Relaxed structures: P63/mmc Ta2AlC(0001) on P63/mmc Ti(10-11)

4 cells of Ta2AlC(0001) on 2 of Ti(10-11), with [11-20] along [1-210]; the film is strained by −0.5% and −4.5% in the plane and +2.1% along its normal. The learned potential PET-MAD placed the film on the substrate, for up to three pairs of terminations. DFT then relaxed up to 6 Å on each side of the interface, with the rest of the substrate held and the rest of the film rigid, and the same atoms of each slab alone.

The interface (8 Al, 8 C, 16 Ta and 24 Ti atoms), relaxed in r2SCAN+rVV10:
56
Lattice="2.93 0 0 0 10.5726 0 0 0 40.32" pbc="T T F"
Ti 2.921 5.172 7.429
Ti 1.456 10.459 7.429
Ti 1.454 2.736 7.815
Ti 2.919 8.022 7.815
Ti 0.001 1.008 9.457
Ti 1.466 6.294 9.457
Ti 2.926 3.883 9.888
Ti 1.461 9.17 9.888
Ti 1.464 2.244 11.723
Ti 2.929 7.53 11.723
Ti 1.465 5.09 12.091
Ti 0 10.376 12.091
Ti 0 3.461 13.946
Ti 1.465 8.748 13.946
Ti 1.465 1.016 14.305
Ti 2.926 6.302 14.304
Ti 1.49 4.71 16.18
Ti 2.901 9.996 16.181
Ti 0.027 2.234 16.486
Ti 1.429 7.519 16.485
Ti 1.316 0.686 18.503
Ti 0.137 5.972 18.503
Ti 1.661 3.478 18.664
Ti 2.721 8.765 18.665
Ta 0.636 2.195 21.024
Ta 2.196 4.855 21.035
Ta 0.813 7.481 21.024
Ta 2.183 10.141 21.036
C 2.142 1.313 22.316
C 0.722 3.954 22.312
C 2.238 6.599 22.317
C 0.727 9.24 22.312
Ta 0.705 0.419 23.604
Ta 2.181 3.063 23.598
Ta 0.744 5.705 23.604
Ta 2.198 8.349 23.598
Al 0.725 2.146 25.857
Al 2.19 4.789 25.857
Al 0.725 7.432 25.857
Al 2.19 10.075 25.857
Ta 0.725 0.409 28.114
Ta 2.19 3.052 28.114
Ta 0.725 5.695 28.114
Ta 2.19 8.338 28.114
C 2.191 1.303 29.409
C 0.726 3.946 29.409
C 2.191 6.59 29.409
C 0.726 9.233 29.409
Ta 0.725 2.199 30.692
Ta 2.19 4.842 30.692
Ta 0.725 7.486 30.692
Ta 2.19 10.129 30.692
Al 0.726 0.443 32.938
Al 2.191 3.087 32.938
Al 0.726 5.73 32.938
Al 2.191 8.373 32.938

The slab of P63/mmc Ti(10-11) alone (24 Ti atoms), relaxed in r2SCAN+rVV10:
24
Lattice="2.93 0 0 0 10.5726 0 0 0 25.6" pbc="T T F"
Ti 2.921 5.172 7.216
Ti 1.456 10.459 7.216
Ti 1.454 2.736 7.601
Ti 2.919 8.022 7.601
Ti 0.001 1.008 9.243
Ti 1.466 6.294 9.243
Ti 2.926 3.883 9.675
Ti 1.461 9.17 9.675
Ti 1.464 2.244 11.509
Ti 2.929 7.53 11.509
Ti 1.465 5.09 11.877
Ti 0 10.376 11.877
Ti 0 3.461 13.732
Ti 1.465 8.748 13.732
Ti 1.466 1.027 14.1
Ti 0.001 6.313 14.1
Ti 1.465 4.708 15.957
Ti 0 9.995 15.957
Ti 0.003 2.295 16.341
Ti 1.468 7.581 16.341
Ti 1.466 0.556 18.066
Ti 0.001 5.842 18.066
Ti 1.469 3.468 18.463
Ti 0.004 8.754 18.463

The strained slab of P63/mmc Ta2AlC(0001) alone (8 Al, 8 C and 16 Ta atoms), relaxed in r2SCAN+rVV10:
32
Lattice="2.93 0 0 0 10.5726 0 0 0 25.6" pbc="T T F"
Ta 0.717 2.201 6.89
Ta 2.182 4.844 6.89
Ta 0.717 7.487 6.89
Ta 2.182 10.13 6.89
C 2.182 1.324 8.14
C 0.717 3.967 8.14
C 2.182 6.61 8.14
C 0.717 9.253 8.14
Ta 0.717 0.439 9.428
Ta 2.182 3.082 9.429
Ta 0.717 5.725 9.429
Ta 2.182 8.368 9.429
Al 0.717 2.156 11.692
Al 2.182 4.8 11.692
Al 0.717 7.443 11.692
Al 2.182 10.086 11.692
Ta 0.717 0.42 13.949
Ta 2.182 3.063 13.949
Ta 0.717 5.706 13.949
Ta 2.182 8.349 13.949
C 2.183 1.314 15.244
C 0.718 3.958 15.244
C 2.183 6.601 15.244
C 0.718 9.244 15.244
Ta 0.718 2.21 16.527
Ta 2.183 4.853 16.527
Ta 0.718 7.497 16.527
Ta 2.183 10.14 16.527
Al 0.719 0.454 18.772
Al 2.183 3.098 18.772
Al 0.719 5.741 18.772
Al 2.183 8.384 18.772

The interface (8 Al, 8 C, 16 Ta and 24 Ti atoms), relaxed in r2SCAN+rVV10:
56
Lattice="2.93 0 0 0 10.5726 0 0 0 38.4" pbc="T T F"
Ti 2.921 5.172 6.525
Ti 1.456 10.459 6.525
Ti 1.454 2.736 6.91
Ti 2.919 8.022 6.91
Ti 0.001 1.008 8.552
Ti 1.466 6.294 8.552
Ti 2.926 3.883 8.984
Ti 1.461 9.17 8.984
Ti 1.464 2.244 10.818
Ti 2.929 7.53 10.818
Ti 1.465 5.09 11.187
Ti 0 10.376 11.187
Ti 0 3.461 13.042
Ti 1.465 8.748 13.042
Ti 1.485 0.995 13.378
Ti 2.91 6.281 13.378
Ti 1.601 4.732 15.314
Ti 2.794 10.018 15.317
Ti 0.228 2.256 15.556
Ti 1.24 7.538 15.556
Ti 1.975 1.023 17.666
Ti 0.743 3.739 17.726
Ti 2.438 6.305 17.666
Ti 0.75 9.027 17.723
Al 2.23 2.765 19.949
Al 2.19 8.051 19.948
Al 0.628 0.13 19.953
Al 0.858 5.417 19.954
Ta 2.194 1.055 22.237
Ta 0.747 3.698 22.237
Ta 2.224 6.342 22.237
Ta 0.742 8.984 22.236
C 0.734 1.949 23.515
C 2.212 4.591 23.516
C 0.754 7.235 23.515
C 2.207 9.878 23.515
Ta 0.741 0.199 24.802
Ta 2.204 2.843 24.802
Ta 0.748 5.486 24.802
Ta 2.215 8.129 24.802
Al 2.209 1.114 27.072
Al 0.744 3.757 27.072
Al 2.209 6.4 27.072
Al 0.744 9.043 27.072
Ta 0.746 0.201 29.321
Ta 2.211 2.844 29.321
Ta 0.746 5.487 29.321
Ta 2.211 8.13 29.321
C 0.746 1.949 30.632
C 2.211 4.593 30.632
C 0.746 7.236 30.632
C 2.211 9.879 30.632
Ta 2.208 1.062 31.936
Ta 0.743 3.705 31.936
Ta 2.208 6.349 31.936
Ta 0.743 8.992 31.936

The strained slab of P63/mmc Ta2AlC(0001) alone (8 Al, 8 C and 16 Ta atoms), relaxed in r2SCAN+rVV10:
32
Lattice="2.93 0 0 0 10.5726 0 0 0 25.6" pbc="T T F"
Al 0.743 0.158 6.805
Al 2.208 2.801 6.806
Al 0.743 5.444 6.806
Al 2.208 8.087 6.805
Ta 2.208 1.053 9.073
Ta 0.743 3.697 9.073
Ta 2.208 6.34 9.073
Ta 0.743 8.983 9.073
C 0.743 1.956 10.361
C 2.208 4.599 10.361
C 0.743 7.243 10.361
C 2.208 9.886 10.361
Ta 0.743 0.212 11.657
Ta 2.208 2.855 11.657
Ta 0.743 5.499 11.657
Ta 2.208 8.142 11.657
Al 2.206 1.12 13.915
Al 0.741 3.764 13.915
Al 2.206 6.407 13.915
Al 0.741 9.05 13.915
Ta 0.743 0.207 16.164
Ta 2.208 2.851 16.164
Ta 0.743 5.494 16.164
Ta 2.208 8.137 16.164
C 0.743 1.956 17.475
C 2.208 4.599 17.475
C 0.743 7.242 17.475
C 2.208 9.885 17.475
Ta 2.206 1.069 18.779
Ta 0.741 3.712 18.779
Ta 2.206 6.355 18.779
Ta 0.741 8.998 18.779
